Relaxed point defects in Cu2Al2TeS3 (C2)

Each is one defect in a periodic cell, named by the atoms that it adds and removes. Nearby atoms may have rearranged, and its site needn't be the most stable one. Unless it was free, the lattice is the bulk crystal's, which may come from another functional.

S in place of one Al atom (Al11Cu12S19Te6, charge +1), loosely relaxed in r2SCAN+rVV10:
48
Lattice="3.5851 -8.1846 4.9312 3.5851 8.1846 4.9312 -4.8694 0 9.7763" pbc="T T T"
S 1.197 -3.906 3.617
S 1.275 1.288 3.838
Cu -0.425 -0.087 4.198
Te 3.548 4.165 4.881
Te 3.595 -6.63 5.072
Cu 1.527 -2.599 5.505
Cu 1.596 2.651 5.597
S -0.104 -1.183 6.204
Al 4.189 5.691 6.839
Al 4.233 0.247 6.928
S 3.825 -4.921 6.953
S 2.103 -3.809 7.315
S 2.359 6.924 7.347
S 2.399 1.499 7.41
Al 0.55 0.269 7.849
Al 0.524 5.696 7.809
Al 0.394 -5.252 7.871
S -1.197 1.564 8.518
S -1.301 -3.933 8.569
S 4.824 -1.217 8.58
Cu 3.11 -2.722 9.085
Cu -2.853 0.088 9.201
Cu 3.17 2.751 9.154
Te 1.195 -6.722 9.784
Te 1.135 -1.283 9.807
Te 1.194 4.225 9.832
Cu -0.858 -2.739 10.494
Cu 5.213 0.027 10.505
Cu -0.728 2.705 10.485
S -2.179 4.357 10.886
S 3.544 -3.936 11.059
S -2.483 -1.219 11.072
S 3.518 1.526 11.079
Al 1.785 -5.198 11.757
Al 1.776 0.235 11.765
Al 1.727 5.747 11.855
S -0.043 -3.953 12.257
S -0.049 1.457 12.283
S -0.052 7.071 12.341
Al -1.846 5.712 12.669
Al -1.885 -5.166 12.755
Al -1.874 0.187 12.77
S 2.402 -1.156 13.443
Cu 0.791 -2.697 14.016
Cu 0.677 2.693 14.083
Te -1.215 -1.32 14.739
Cu 2.784 0.03 15.414
S 1.131 1.527 16.051

S in place of one Al atom (Al11Cu12S19Te6, charge +2, atomic moments summing to 0.8 μB), loosely relaxed in r2SCAN+rVV10:
48
Lattice="3.5851 -8.1846 4.9312 3.5851 8.1846 4.9312 -4.8694 0 9.7763" pbc="T T T"
S 1.177 -3.909 3.628
S 1.288 1.289 3.857
Cu -0.421 -0.055 4.223
Te 3.587 -6.634 5.056
Cu 1.55 -2.63 5.515
Cu 1.597 2.657 5.591
S -0.096 -1.213 6.197
Al 4.172 5.689 6.845
S 3.833 -4.993 6.949
Al 4.231 0.253 6.937
S 2.152 -3.842 7.314
S 2.383 1.495 7.41
S 2.358 6.94 7.365
Al 0.542 0.248 7.845
Al 0.512 5.715 7.803
Al 0.395 -5.254 7.861
S -1.193 1.565 8.517
S -1.295 -3.938 8.569
S 4.821 -1.219 8.582
Cu 3.119 -2.728 9.09
Cu -2.84 0.096 9.208
Cu 3.14 2.753 9.157
Te 1.192 -6.716 9.794
Te 1.14 -1.297 9.8
Te 1.172 4.231 9.83
Cu -0.859 -2.739 10.495
Cu 5.217 0.017 10.506
Cu -0.743 2.716 10.48
S -2.145 4.389 10.881
S 3.555 -3.931 11.059
S -2.495 -1.23 11.062
S 3.525 1.525 11.065
Al 1.787 -5.189 11.761
Al 1.773 0.24 11.751
Al 1.721 5.742 11.863
S -0.048 -3.943 12.261
S -0.051 1.47 12.276
S -0.041 7.086 12.342
Al -1.899 -5.156 12.747
Al -1.865 0.179 12.737
Al -1.834 5.732 12.683
S 2.385 -1.147 13.445
Cu 0.776 -2.701 14.022
Cu 0.681 2.696 14.085
Te -1.223 -1.305 14.743
Te -1.318 4.17 14.656
Cu 2.786 0.028 15.405
S 1.129 1.528 16.049

Te in place of one Cu atom (Al12Cu11S18Te7, charge +3), loosely relaxed in r2SCAN+rVV10:
48
Lattice="3.5851 -8.1846 4.9312 3.5851 8.1846 4.9312 -4.8694 0 9.7763" pbc="T T T"
S 1.556 1.966 3.274
S 1.172 -3.944 3.61
Te 0.201 0.32 4.663
Te 3.418 -1.203 4.837
Te 3.546 4.146 4.934
Cu 1.6 2.523 5.544
Cu 1.51 -2.764 5.58
Al 4.14 -4.952 6.585
S -0.107 -1.404 6.565
Al 4.208 0.214 6.869
Al 4.151 5.7 6.901
S 2.287 6.902 7.279
S 2.341 -3.891 7.393
S 2.393 1.477 7.428
Al 0.557 -5.21 7.791
Al 0.493 5.686 7.824
Al 0.554 0.26 8.053
S -1.228 -4.037 8.628
S 4.732 -1.2 8.569
S -1.249 1.534 8.581
Cu -2.893 0.044 9.125
Cu 3.14 -2.74 9.201
Cu 3.107 2.756 9.164
Te 1.13 4.194 9.822
Te 1.156 -6.764 9.875
Te 1.186 -1.299 9.936
Cu -0.857 -2.707 10.46
Cu 5.158 0.001 10.522
Cu -0.911 2.812 10.492
S -2.532 -1.231 10.995
S 3.561 -4 11.088
S 3.554 1.55 11.077
Al 1.821 0.287 11.817
Al 1.784 -5.182 11.866
Al 1.605 5.553 11.925
S -0.098 -3.967 12.215
S -0.001 1.562 12.207
S -0.114 6.922 12.358
Al -1.798 0.281 12.516
Al -1.936 -5.225 12.673
Al -1.988 5.711 12.735
S 2.358 -1.17 13.478
Cu 0.621 -2.616 13.893
Cu 0.66 2.71 14.072
Te -1.325 -6.715 14.649
Cu 2.759 -0.099 15.465
S 1.089 -3.734 15.834
S 1.126 1.463 15.94

Te in place of one Cu atom (Al12Cu11S18Te7, charge +1, atomic moments summing to 1.4 μB), loosely relaxed in r2SCAN+rVV10:
48
Lattice="3.5851 -8.1846 4.9312 3.5851 8.1846 4.9312 -4.8694 0 9.7763" pbc="T T T"
S 1.239 -3.982 3.601
S 1.286 1.728 3.589
Te -0.395 -0.916 4.207
Cu 1.643 -2.776 5.548
Cu 1.613 2.806 5.578
S 0.068 -1.4 6.698
Al 4.254 -5.108 6.849
S 2.122 6.884 6.837
Al 4.176 0.263 6.854
Al 4.199 5.722 6.897
S 2.365 1.541 7.349
S 2.394 -3.933 7.375
Al 0.423 5.717 7.782
Al 0.579 -5.182 7.87
Al 0.587 0.365 8.057
S 4.737 -1.194 8.496
S -1.218 -4.009 8.65
S -1.231 1.589 8.599
Cu -2.862 0.03 9.137
Cu 3.149 2.75 9.123
Cu 3.114 -2.702 9.16
Te 1.171 -6.736 9.839
Te 1.22 4.298 9.799
Te 1.185 -1.232 9.945
Cu 5.033 0.26 10.25
Cu -0.857 -2.667 10.504
Cu -0.794 2.862 10.48
S 3.488 -3.952 11.085
S -2.502 -1.164 11.065
S 3.467 1.627 11.128
Al 1.768 -5.212 11.811
Al 1.764 0.314 11.875
Al 1.718 5.63 11.973
S -0.063 -3.95 12.235
S -0.08 1.566 12.226
S -0.052 6.979 12.304
Al -1.867 -5.234 12.692
Al -1.935 0.346 12.692
Al -1.9 5.745 12.749
S 2.34 -1.158 13.516
Cu 0.674 -2.682 13.989
Cu 0.7 2.68 14.045
Te -1.323 -1.219 14.637
Te -1.256 -6.678 14.7
Te -1.237 4.199 14.691
Cu 2.771 0.02 15.452
S 1.125 -3.815 15.943
S 1.102 1.494 15.98

Te in place of one Cu atom (Al12Cu11S18Te7, charge +2, atomic moments summing to 0.8 μB), loosely relaxed in r2SCAN+rVV10:
48
Lattice="3.5851 -8.1846 4.9312 3.5851 8.1846 4.9312 -4.8694 0 9.7763" pbc="T T T"
S 1.574 1.97 3.296
S 1.184 -3.912 3.604
Te 0.236 0.328 4.727
Te 3.414 -1.181 4.846
Te 3.561 4.162 4.942
Cu 1.533 -2.79 5.593
Cu 1.58 2.592 5.615
Al 4.156 -4.993 6.596
S -0.087 -1.436 6.587
Al 4.208 0.227 6.876
Al 4.117 5.739 6.902
S 2.248 6.926 7.275
S 2.36 -3.918 7.395
S 2.418 1.489 7.465
Al 0.565 -5.219 7.791
Al 0.487 5.695 7.826
Al 0.566 0.265 8.033
S 4.732 -1.221 8.543
S -1.223 -4.055 8.618
S -1.249 1.524 8.562
Cu -2.896 0.033 9.109
Cu 3.13 -2.734 9.197
Cu 3.157 2.771 9.189
Te 1.144 4.196 9.806
Te 1.16 -6.777 9.864
Te 1.171 -1.295 9.928
Cu -0.883 -2.705 10.46
Cu 5.145 -0.012 10.467
Cu -0.892 2.813 10.458
S -2.547 -1.213 11.006
S 3.53 -3.986 11.098
S 3.563 1.536 11.087
Al 1.817 0.283 11.808
Al 1.766 -5.193 11.853
Al 1.616 5.539 11.914
S -0.108 -3.966 12.21
S -0.002 1.56 12.189
S -0.109 6.909 12.336
Al -1.807 0.297 12.52
Al -1.947 -5.214 12.675
Al -1.977 5.692 12.732
S 2.338 -1.174 13.477
Cu 0.607 -2.624 13.9
Cu 0.66 2.691 14.059
Te -1.333 -6.726 14.638
Cu 2.748 -0.091 15.458
S 1.087 -3.755 15.83
S 1.118 1.469 15.945

Te in place of one Al atom (Al11Cu12S18Te7, charge +1), loosely relaxed in r2SCAN+rVV10:
48
Lattice="3.5851 -8.1846 4.9312 3.5851 8.1846 4.9312 -4.8694 0 9.7763" pbc="T T T"
S 1.198 -3.924 3.592
S 1.294 1.189 3.874
Cu -0.499 -0.134 4.191
Te 3.524 4.164 4.871
Te 3.628 -6.648 5.039
Cu 1.467 -2.57 5.426
Cu 1.592 2.651 5.628
S -0.137 -1.14 6.211
Al 4.185 5.68 6.839
Al 4.223 0.25 6.905
Te 4.201 -4.901 7.325
S 1.942 -3.705 7.299
S 2.355 6.925 7.307
S 2.401 1.488 7.418
Al 0.533 5.69 7.813
Al 0.354 -5.188 7.862
Al 0.546 0.272 7.865
S -1.199 1.569 8.53
S -1.374 -3.927 8.58
S 4.811 -1.199 8.577
Cu 3.115 -2.737 9.07
Cu -2.861 0.086 9.163
Cu 3.177 2.741 9.157
Te 1.188 -6.697 9.75
Te 1.141 -1.269 9.829
Te 1.213 4.235 9.817
Cu -0.846 -2.739 10.474
Cu 5.212 0.066 10.497
Cu -0.707 2.716 10.478
S -2.208 4.358 10.914
S -2.49 -1.237 11.041
S 3.534 -3.94 11.061
S 3.51 1.538 11.096
Al 1.782 -5.216 11.756
Al 1.78 0.244 11.781
Al 1.73 5.737 11.836
S -0.042 -3.967 12.236
S -0.068 1.455 12.268
S -0.044 7.071 12.294
Al -1.879 -5.177 12.749
Al -1.831 5.768 12.702
Al -1.818 0.107 12.751
S 2.408 -1.169 13.453
Cu 0.808 -2.719 13.957
Cu 0.638 2.666 14.081
Te -1.204 -1.356 14.751
Cu 2.787 0.049 15.394
S 1.126 1.524 16.035

Cu in place of one S atom (Al12Cu13S17Te6, charge +1), loosely relaxed in r2SCAN+rVV10:
48
Lattice="3.5851 -8.1846 4.9312 3.5851 8.1846 4.9312 -4.8694 0 9.7763" pbc="T T T"
S 1.163 -3.995 3.584
S 1.188 1.525 3.644
Cu -0.448 -0.009 4.213
Te 3.566 -6.661 5.017
Te 3.557 -1.354 4.966
Cu 1.347 -2.562 5.304
Cu 1.626 2.689 5.582
S -0.132 -1.176 6.191
Al 4.205 0.258 6.88
Al 4.191 5.677 6.854
Al 4.103 -5.071 7.006
Cu 2.383 -3.363 7.381
S 2.367 1.476 7.371
S 2.369 6.92 7.373
Al 0.647 -5.065 7.723
Al 0.531 0.256 7.857
Al 0.546 5.681 7.893
S -1.229 -3.96 8.525
S 4.873 -1.169 8.547
S -1.243 1.507 8.537
Cu -2.92 0.029 9.144
Cu 3.107 2.684 9.162
Cu 3.389 -2.527 9.467
Te 1.179 -6.657 9.714
Te 1.166 -1.344 9.776
Te 1.132 4.156 9.856
Cu -0.87 -2.761 10.473
Cu 5.19 -0.011 10.532
Cu -0.855 2.692 10.517
S -2.494 -1.225 11.05
S 3.55 1.522 11.097
S 3.576 -3.988 11.161
Al 1.755 -5.241 11.779
Al 1.809 0.214 11.779
Al 1.718 5.686 11.826
S -0.067 -3.978 12.256
S -0.067 1.41 12.258
S -0.065 7.009 12.256
Al -1.885 -5.244 12.736
Al -1.943 0.214 12.737
Al -1.847 5.689 12.694
S 2.359 -1.224 13.466
Cu 0.725 -2.753 14.038
Cu 0.719 2.689 14.001
Te -1.266 4.159 14.661
Cu 2.795 0.035 15.367
S 1.1 -3.949 15.988
S 1.113 1.505 15.977

Cu in place of one S atom (Al12Cu13S17Te6, charge -1), loosely relaxed in r2SCAN+rVV10:
48
Lattice="3.5851 -8.1846 4.9312 3.5851 8.1846 4.9312 -4.8694 0 9.7763" pbc="T T T"
S 1.193 -3.949 3.508
S 1.285 1.459 3.68
Cu -0.525 0.134 4.159
Te 3.413 -1.48 5.127
Te 3.619 -6.462 5.168
Cu 1.591 2.723 5.59
Cu 0.72 -3.199 5.654
S -0.212 -1.075 6.114
Al 4.2 5.709 6.819
Al 4.208 0.214 6.915
Al 4.325 -4.863 7.269
Cu 2.36 -3.503 7.276
S 2.378 1.493 7.378
S 2.378 6.949 7.37
Al 0.413 -4.876 7.479
Al 0.544 0.219 7.835
Al 0.553 5.709 7.907
S -1.205 1.527 8.519
S 4.939 -1.088 8.638
Cu 3.849 -3.144 9.036
Cu -2.957 0.147 9.201
Cu 3.159 2.728 9.173
Te 1.132 -6.462 9.58
Te 1.315 -1.476 9.632
Te 1.201 4.213 9.884
Cu -0.801 -2.72 10.443
Cu -0.737 2.637 10.521
Cu 5.271 0.133 10.582
S -2.466 -1.212 11.042
S -2.286 4.269 11.034
S 3.453 1.443 11.072
S 3.558 -3.94 11.204
Al 1.76 -5.233 11.742
Al 1.77 0.077 11.687
Al 1.713 5.785 11.872
S -0.059 -3.967 12.26
S -0.064 1.301 12.269
S -0.064 7.126 12.266
Al -1.841 5.785 12.665
Al -1.871 -5.24 12.774
Al -1.906 0.082 12.842
S 2.343 -1.226 13.476
S 2.161 4.261 13.495
Cu 0.618 2.628 14.02
Cu 0.66 -2.715 14.084
Te -1.321 4.205 14.638
Cu 2.847 0.131 15.314
S 1.096 1.508 16.005

Cu in place of one S atom (Al12Cu13S17Te6, charge -3), loosely relaxed in r2SCAN+rVV10:
48
Lattice="3.5851 -8.1846 4.9312 3.5851 8.1846 4.9312 -4.8694 0 9.7763" pbc="T T T"
S 1.275 -3.892 3.592
Cu 0.139 -0.873 4.054
Cu 0.64 1.446 4.214
Te 3.64 -6.636 5.017
Te 3.6 4.188 4.968
Cu 1.632 -2.665 5.528
Cu 1.553 2.932 5.807
S -0.106 -1.375 6.276
Al 0.595 0.84 6.69
Al 4.33 0.278 6.915
Al 4.258 5.826 6.898
Al 4.267 -5.271 7.295
S 2.338 -3.903 7.327
S 2.237 6.858 7.303
S 2.664 1.569 7.562
Al 0.559 -5.176 7.84
Al 0.407 5.735 7.908
S -1.1 1.547 8.322
S -1.264 -4.031 8.601
S 4.854 -1.202 8.582
Cu 3.028 -2.595 9.116
Cu -2.81 0.142 9.065
Cu 3.243 2.856 9.341
Te 1.105 -1.044 9.642
Te 1.433 -6.741 9.675
Te 1.092 4.164 9.851
Cu -0.702 -2.641 10.417
Cu 5.201 0.089 10.521
Cu -0.877 2.615 10.476
S -2.428 -1.192 10.966
S 3.439 -3.753 11.111
S 3.471 1.512 11.196
Al 1.768 -5.17 11.716
Al 1.565 0.24 11.755
Al 1.721 5.619 11.882
S -0.049 -3.928 12.225
S -0.323 1.376 12.314
S -0.054 6.963 12.286
Al -1.879 5.671 12.735
Al -1.84 -5.212 12.759
Al -2.571 0.146 12.909
S 2.304 -1.115 13.507
Cu 0.631 2.612 13.976
Cu 0.734 -2.745 14.067
Te -1.203 -1.234 14.734
Cu 2.945 0.067 15.379
S 1.086 -3.954 16.025
S 1.248 1.533 15.981

Cu in place of one S atom (Al12Cu13S17Te6, charge -2, atomic moments summing to 0.4 μB), loosely relaxed in r2SCAN+rVV10:
48
Lattice="3.5851 -8.1846 4.9312 3.5851 8.1846 4.9312 -4.8694 0 9.7763" pbc="T T T"
S 1.232 -3.916 3.544
S 1.295 1.484 3.676
Cu -0.516 0.157 4.146
Te 3.563 4.189 4.919
Te 3.433 -1.466 5.132
Te 3.64 -6.472 5.169
Cu 1.583 2.729 5.616
Cu 0.547 -3.235 5.693
S -0.21 -1.024 6.099
Al 4.217 5.718 6.845
Al 4.221 0.236 6.928
Cu 2.359 -3.534 7.188
Al 4.376 -4.811 7.271
S 2.386 1.501 7.39
S 2.378 6.954 7.37
Al 0.378 -4.837 7.495
Al 0.54 0.241 7.821
Al 0.534 5.714 7.87
S -1.225 1.517 8.507
S 4.95 -1.045 8.647
Cu 3.909 -3.135 8.955
Cu -2.986 0.105 9.149
Cu 3.17 2.756 9.172
Te 1.11 -6.483 9.586
Te 1.3 -1.454 9.635
Te 1.171 4.199 9.825
Cu -0.808 -2.703 10.466
Cu -0.729 2.607 10.491
Cu 5.265 0.154 10.592
S -2.249 4.255 10.98
S -2.467 -1.189 11.054
S 3.446 1.464 11.084
S 3.527 -3.919 11.155
Al 1.755 -5.239 11.731
Al 1.765 0.095 11.68
Al 1.795 5.698 11.848
S -0.055 -3.962 12.264
S -0.065 1.32 12.277
S -0.053 7.007 12.272
Al -1.901 5.705 12.694
Al -1.862 -5.244 12.79
Al -1.903 0.097 12.858
S 2.349 -1.203 13.468
S 2.133 4.24 13.559
Cu 0.678 -2.698 14.067
Cu 0.605 2.609 14.062
Cu 2.878 0.083 15.378
S 1.121 1.5 16.024

Cu in place of one S atom (Al12Cu13S17Te6, charge -4, atomic moments summing to 0.5 μB), loosely relaxed in r2SCAN+rVV10:
48
Lattice="3.5851 -8.1846 4.9312 3.5851 8.1846 4.9312 -4.8694 0 9.7763" pbc="T T T"
Al 0.724 -2.259 2.133
Al 2.214 0.088 3.121
S 1.303 -4.009 3.588
Cu 0.148 -0.904 4.056
Cu 0.615 1.462 4.233
Te 3.631 4.264 5.046
Cu 1.591 -2.678 5.468
Cu 1.563 2.978 5.771
S -0.118 -1.36 6.292
Al 0.597 0.857 6.643
Al 4.329 0.264 6.88
S 2.301 -3.887 7.291
S 2.144 6.898 7.272
Al 4.263 -5.223 7.377
S 2.652 1.543 7.537
Al 0.552 -5.164 7.839
Al 0.37 5.765 7.882
S -1.084 1.546 8.314
S -1.261 -4.012 8.602
S 4.854 -1.201 8.557
Cu 3.041 -2.614 9.083
Cu -2.777 0.13 9.058
Cu 3.219 2.822 9.326
Te 1.424 -6.744 9.669
Te 1.14 -1.049 9.658
Te 1.096 4.187 9.826
Cu -0.659 -2.652 10.429
Cu 5.196 0.113 10.477
Cu -0.853 2.626 10.474
S -2.379 -1.199 10.934
S 3.409 -3.749 11.107
S 3.475 1.526 11.194
Al 1.767 -5.183 11.711
Al 1.581 0.26 11.76
Al 1.72 5.623 11.874
S -0.052 -3.962 12.237
S -0.272 1.403 12.316
S -0.054 6.962 12.28
Al -1.816 -5.29 12.776
Al -1.867 5.661 12.768
S 2.258 -1.128 13.515
Cu 0.615 2.653 13.999
Cu 0.703 -2.774 14.089
Te -1.225 -1.244 14.718
Te -1.185 -6.648 14.836
Cu 2.954 0.042 15.362
S 1.26 1.507 15.964
S 1.097 -3.956 16.053

Cu in place of one Te atom (Al12Cu13S18Te5, charge -1), loosely relaxed in r2SCAN+rVV10:
48
Lattice="3.5851 -8.1846 4.9312 3.5851 8.1846 4.9312 -4.8694 0 9.7763" pbc="T T T"
S 1.16 -3.727 3.588
S 1.207 1.601 3.723
Cu -0.46 0.072 4.201
Cu 3.062 -6.625 4.891
Te 3.557 4.227 4.943
Te 3.578 -1.194 5.007
Cu 1.574 -2.672 5.632
Cu 1.575 2.771 5.718
S -0.083 -1.127 6.186
Al 4.324 -5.508 6.639
Al 4.161 5.841 6.858
Al 4.285 0.371 6.971
S 2.431 -4.113 7.223
S 2.303 7.082 7.307
S 2.401 1.556 7.505
Al 0.527 -5.145 7.86
Al 0.508 0.316 7.872
Al 0.519 5.725 7.878
S -1.236 -3.84 8.517
S 4.755 -1.288 8.515
S -1.319 1.577 8.542
Cu 3.072 -2.827 9.03
Cu 4.297 2.019 9.094
Te 1.125 -6.665 9.846
Te 1.123 -1.292 9.802
Te 1.273 4.22 9.798
Cu -3.094 0.945 9.955
Cu 4.92 -0.084 10.439
Cu -0.814 2.821 10.438
Cu -0.92 -2.661 10.548
S -2.543 -1.039 11.046
S 3.461 -3.888 11.117
S 3.418 1.538 11.21
Al 1.671 -5.136 11.833
Al 1.688 0.209 11.822
Al 1.686 5.797 11.775
S -0.118 1.51 12.217
S -0.239 -4.01 12.322
S -0.123 7.039 12.352
Al -2.148 -5.305 12.733
Al -1.888 5.688 12.686
Al -1.95 0.293 12.814
S 2.304 -1.226 13.484
Cu 0.69 2.816 13.917
Cu 0.62 -2.731 14.026
Cu 2.753 -0.017 15.425
S 1.114 1.571 15.81
S 1.091 -3.921 15.956

Cu in place of one Te atom (Al12Cu13S18Te5, charge -3), loosely relaxed in r2SCAN+rVV10:
48
Lattice="3.5851 -8.1846 4.9312 3.5851 8.1846 4.9312 -4.8694 0 9.7763" pbc="T T T"
S 1.266 -3.863 3.643
S 1.177 1.592 3.782
Cu -0.526 0.047 4.271
Te 3.564 -1.21 5.029
Te 3.537 4.241 4.982
Cu 3.011 -6.551 5.171
Cu 1.561 -2.706 5.634
Cu 1.58 2.769 5.729
S -0.105 -1.179 6.206
Al 4.298 -5.368 6.742
Al 4.305 0.37 6.994
Al 4.175 5.744 6.967
Al 1.634 -6.112 7.139
S 2.496 -3.98 7.323
S 2.267 6.95 7.398
S 2.408 1.543 7.496
Al 0.527 0.29 7.828
Al 0.467 5.679 7.94
S -1.245 1.674 8.375
S -1.32 -3.844 8.557
S 4.777 -1.222 8.586
Cu 3.061 -2.69 9.113
Cu 4.327 2.039 9.153
Cu -3.189 1.751 9.517
Te 1.052 -6.621 9.672
Te 0.999 -1.29 9.809
Te 1.24 4.201 9.853
Cu -0.87 2.798 10.422
Cu -1.129 -2.62 10.468
Cu 4.922 -0.003 10.577
S 3.494 -3.84 11.087
S -2.686 -1.029 11.101
S 3.164 1.543 11.177
Al 1.688 -5.092 11.636
Al 1.571 0.176 11.844
Al 1.66 5.732 11.907
S -0.187 -3.954 12.208
S -0.227 1.487 12.249
S -0.121 7.097 12.311
Al -2.033 0.254 12.834
Al -1.858 5.774 12.762
Al -1.876 -5.476 12.869
S 2.242 -1.26 13.486
Cu 0.658 2.812 13.923
Cu 0.58 -2.814 14.045
Cu 2.723 -0.005 15.371
S 1.105 1.584 15.845
S 1.134 -3.857 16.04

Cu in place of one Te atom (Al12Cu13S18Te5, charge -2, atomic moments summing to 0.5 μB), loosely relaxed in r2SCAN+rVV10:
48
Lattice="3.5851 -8.1846 4.9312 3.5851 8.1846 4.9312 -4.8694 0 9.7763" pbc="T T T"
S 1.237 -3.77 3.586
S 1.178 1.586 3.737
Cu -0.471 0.045 4.201
Cu 3.099 -6.666 4.829
Te 3.562 4.219 4.946
Te 3.594 -1.151 5.069
Cu 1.583 -2.66 5.611
Cu 1.575 2.761 5.707
S -0.097 -1.144 6.185
Al 4.203 -5.588 6.624
Al 4.17 5.807 6.887
Al 4.356 0.421 7.088
S 2.391 -4.103 7.232
S 2.297 7.024 7.343
S 2.402 1.575 7.498
Al 0.528 0.338 7.835
Al 0.497 -5.154 7.853
Al 0.509 5.709 7.883
S -1.257 -3.836 8.515
S -1.302 1.585 8.494
S 4.761 -1.314 8.571
Cu 3.06 -2.825 9.024
Cu 4.349 2.023 9.106
Te 1.121 -6.665 9.832
Te 1.131 -1.25 9.781
Te 1.241 4.184 9.798
Cu -3.055 0.986 9.934
Cu -0.875 2.8 10.431
Cu -0.93 -2.588 10.482
Cu 5.004 0.002 10.508
S 3.478 -3.881 11.1
S -2.568 -1.026 11.056
S 3.365 1.541 11.23
Al 1.685 -5.11 11.8
Al 1.665 0.215 11.839
Al 1.668 5.78 11.762
S -0.163 -3.893 12.231
S -0.158 1.501 12.218
S -0.151 7.001 12.328
Al -1.958 -5.318 12.746
Al -1.928 5.656 12.68
Al -1.974 0.282 12.843
S 2.302 -1.231 13.486
Cu 0.68 2.802 13.909
Cu 0.6 -2.725 14.059
Cu 2.744 -0.013 15.424
S 1.131 1.592 15.799
S 1.02 -3.964 15.971

Cu in place of one Te atom (Al12Cu13S18Te5, charge -4, atomic moments summing to 0.5 μB), loosely relaxed in r2SCAN+rVV10:
48
Lattice="3.5851 -8.1846 4.9312 3.5851 8.1846 4.9312 -4.8694 0 9.7763" pbc="T T T"
S 1.308 -3.864 3.681
S 1.171 1.577 3.769
Cu -0.526 0.03 4.269
Te 3.539 4.225 4.991
Te 3.602 -1.113 5.133
Cu 3.035 -6.592 5.186
Cu 1.629 -2.672 5.635
Cu 1.527 2.782 5.698
S -0.138 -1.233 6.176
Al 4.376 -5.396 6.708
Al 4.184 5.704 7.004
Al 1.658 -6.121 7.122
Al 4.352 0.546 7.195
S 2.537 -4.007 7.297
S 2.269 6.919 7.409
S 2.26 1.545 7.453
Al 0.449 0.289 7.759
Al 0.455 5.669 7.935
S -1.289 1.675 8.361
S -1.327 -3.841 8.551
S 4.765 -1.258 8.626
Cu 3.041 -2.709 9.088
Cu 4.386 2.06 9.142
Cu -3.203 1.758 9.495
Te 1.069 -6.612 9.659
Te 0.986 -1.27 9.764
Te 1.191 4.169 9.839
Cu -0.934 2.742 10.439
Cu -1.106 -2.624 10.473
Cu 4.924 -0.004 10.59
S 3.461 -3.828 11.078
S -2.683 -1.064 11.14
S 3.168 1.563 11.15
Al 1.664 -5.08 11.638
Al 1.581 0.185 11.798
Al 1.632 5.705 11.884
S -0.181 -3.917 12.223
S -0.228 1.468 12.25
S -0.114 7.099 12.317
Al -1.864 5.789 12.787
Al -1.835 -5.539 12.858
Al -2.025 0.229 12.869
S 2.25 -1.239 13.458
Cu 0.659 2.807 13.913
Cu 0.55 -2.739 14.062
Cu 2.758 -0.021 15.353
S 1.162 1.577 15.801
S 1.156 -3.805 16.044

Cu in place of one Al atom (Al11Cu13S18Te6, charge -2), loosely relaxed in r2SCAN+rVV10:
48
Lattice="3.5851 -8.1846 4.9312 3.5851 8.1846 4.9312 -4.8694 0 9.7763" pbc="T T T"
S 1.23 -3.906 3.613
S 1.199 1.521 3.688
Cu -0.415 0.003 4.206
Te 3.553 4.209 4.921
Te 3.598 -6.658 4.99
Cu 1.569 -2.725 5.614
Cu 1.598 2.681 5.615
S -0.076 -1.178 6.19
Al 4.216 0.219 6.901
Al 4.21 5.724 6.878
Cu 4.252 -5.154 6.978
S 2.337 -3.952 7.351
S 2.398 1.486 7.408
S 2.364 6.963 7.355
Al 0.562 -5.133 7.837
Al 0.541 5.712 7.833
Al 0.536 0.264 7.851
S -1.266 -3.925 8.541
S -1.211 1.549 8.54
S 4.794 -1.224 8.564
Cu 3.12 -2.76 9.111
Cu -2.924 0.064 9.108
Cu 3.192 2.746 9.163
Te 1.151 -6.703 9.802
Te 1.16 -1.255 9.827
Te 1.193 4.207 9.81
Cu -0.855 -2.701 10.484
Cu 5.211 0.042 10.48
Cu -0.82 2.775 10.508
S 3.53 -3.93 11.104
S -2.492 -1.166 11.071
S 3.529 1.541 11.129
Al 1.766 -5.205 11.79
Al 1.763 0.279 11.795
Al 1.763 5.723 11.806
S -0.071 -3.962 12.246
S -0.086 1.49 12.267
S -0.061 6.967 12.272
Al -1.909 5.677 12.65
Al -1.879 -5.26 12.785
Al -1.965 0.284 12.797
S 2.373 -1.184 13.446
Cu 0.75 -2.737 14.04
Cu 0.663 2.739 14.042
Te -1.271 -1.293 14.704
Cu 2.751 0.021 15.422
S 1.135 -3.908 15.959
S 1.081 1.531 15.985

Cu in place of one Al atom (Al11Cu13S18Te6, charge -1, atomic moments summing to 0.8 μB), loosely relaxed in r2SCAN+rVV10:
48
Lattice="3.5851 -8.1846 4.9312 3.5851 8.1846 4.9312 -4.8694 0 9.7763" pbc="T T T"
S 1.214 -3.905 3.628
S 1.206 1.5 3.676
Cu -0.415 0.002 4.2
Te 3.571 4.196 4.916
Te 3.595 -6.635 5.046
Cu 1.559 -2.695 5.605
Cu 1.601 2.696 5.597
S -0.085 -1.174 6.182
Al 4.214 0.226 6.907
Al 4.213 5.714 6.877
Cu 4.241 -5.113 7.032
S 2.313 -3.959 7.311
S 2.387 1.486 7.394
S 2.368 6.952 7.357
Al 0.534 -5.161 7.838
Al 0.536 0.259 7.844
Al 0.537 5.707 7.829
S -1.267 -3.926 8.539
S -1.216 1.542 8.54
S 4.811 -1.212 8.581
Cu 3.126 -2.769 9.062
Cu -2.936 0.076 9.134
Cu 3.17 2.745 9.152
Te 1.156 -6.707 9.801
Te 1.163 -1.277 9.809
Te 1.184 4.216 9.816
Cu -0.853 -2.707 10.482
Cu 5.217 0.046 10.495
Cu -0.814 2.773 10.493
S 3.527 -3.928 11.087
S -2.486 -1.173 11.072
S 3.519 1.535 11.11
Al 1.768 -5.204 11.786
Al 1.767 0.257 11.788
Al 1.757 5.729 11.81
S -0.066 -3.958 12.256
S -0.072 1.487 12.255
S -0.065 6.991 12.29
Al -1.895 5.674 12.664
Al -1.888 -5.223 12.787
Al -1.936 0.273 12.79
S 2.374 -1.189 13.45
Cu 0.747 -2.733 14.043
Cu 0.683 2.71 14.046
Te -1.265 -1.287 14.709
Cu 2.753 0.022 15.417
S 1.137 -3.913 15.958
S 1.094 1.531 16.02
